Relaxed surfaces of GdAl3 (Pm-3m)

Miller indices refer to the conventional cell with roughly a = 4.3 Å. A slab's termination, or an adsorbate's site, needn't be the most stable one. Unless it was free, the lattice is the bulk crystal's, which may come from another functional.

A (210) slab (36 Al and 12 Gd atoms), relaxed in r2SCAN:
48
Lattice="8.5128 0 0 0 9.5204 0 0 0 26.8144" pbc="T T F"
Gd 0.088 0.18 7.757
Al 1.69 2.92 8.513
Al 7 2.92 8.512
Al 4.345 2.422 8.638
Al 2.228 7.698 8.727
Al 6.46 7.698 8.727
Gd 4.344 5.493 9.316
Gd 0.088 5.576 9.394
Al 2.347 0.635 9.651
Al 6.341 0.635 9.651
Al 4.344 8.433 10.41
Al 0.087 8.484 10.492
Al 2.242 3.971 10.864
Al 6.446 3.97 10.863
Gd 0.087 1.898 11.374
Al 2.229 6.681 11.392
Al 6.459 6.681 11.392
Gd 4.344 1.868 11.554
Al 0.087 4.8 12.423
Al 4.344 4.795 12.459
Al 2.205 9.503 12.453
Al 6.483 9.502 12.452
Al 2.215 2.863 13.407
Al 6.472 2.863 13.407
Gd 0.087 7.621 13.396
Gd 4.344 7.625 13.417
Al 0.088 0.931 14.355
Al 4.343 0.925 14.391
Al 2.226 5.743 14.362
Al 6.461 5.744 14.361
Gd 0.087 3.857 15.26
Gd 4.344 3.828 15.44
Al 2.202 8.565 15.422
Al 6.485 8.564 15.421
Al 6.498 1.754 15.949
Al 2.189 1.755 15.952
Al 4.343 6.762 16.322
Al 0.088 6.813 16.404
Al 2.085 5.089 17.163
Al 6.603 5.091 17.162
Gd 4.344 0.15 17.42
Gd 0.087 0.232 17.497
Al 2.204 7.548 18.087
Al 6.484 7.548 18.087
Al 0.091 3.302 18.177
Al 2.747 2.805 18.303
Al 5.948 2.806 18.3
Gd 4.345 5.546 19.057
